Relaxed point defects in Pd3Sn2P (Cmc21)

Each is one defect in a periodic cell, named by the atoms that it adds and removes. Nearby atoms may have rearranged, and its site needn't be the most stable one. Unless it was free, the lattice is the bulk crystal's, which may come from another functional.

One interstitial H atom (HP6Pd18Sn12), relaxed in r2SCAN with the lattice free:
37
Lattice="-5.7951 -3.358 -5.5967 -11.6515 0.0783 0.02 23.2076 13.3849 5.5943" pbc="T T T"
Sn -13.619 -1.089 -4.538
Sn -9.546 -1.07 -4.449
P -5.787 -1.348 -3.847
Pd -11.695 -0.295 -2.79
Pd -5.907 3.052 -2.789
Pd -7.336 0.312 -2.716
Pd -4.428 0.353 -2.714
Sn 2.009 1.189 -1.773
Sn -2.079 1.08 -1.672
Sn -3.833 4.554 -1.741
Sn 3.742 4.443 -1.619
P -5.842 1.384 -1.063
P -0.051 4.727 -1.047
Pd 0.06 0.327 -0.021
Pd 5.881 3.685 -0.008
Pd 11.669 7.051 0.011
Pd -1.374 2.951 0.076
Pd 1.517 3.084 0.062
Pd 7.314 6.338 0.079
Pd 4.401 6.389 0.096
Pd 10.242 9.709 0.083
Pd 13.102 9.771 0.102
Sn -1.942 5.477 0.972
Sn 2.04 5.637 1.146
Sn 3.76 8.945 1.101
Sn 7.904 9.291 1.268
H 8.117 7.173 1.389
P 5.775 5.333 1.755
P 11.621 8.7 1.755
Pd 5.691 9.798 2.835
Pd 4.27 7.012 2.885
Pd 7.167 7.154 2.86
Pd 10.063 10.376 2.886
Pd 12.963 10.415 2.904
Sn 7.793 11.289 3.946
Sn 15.307 11.163 3.961
P 11.574 11.437 4.555
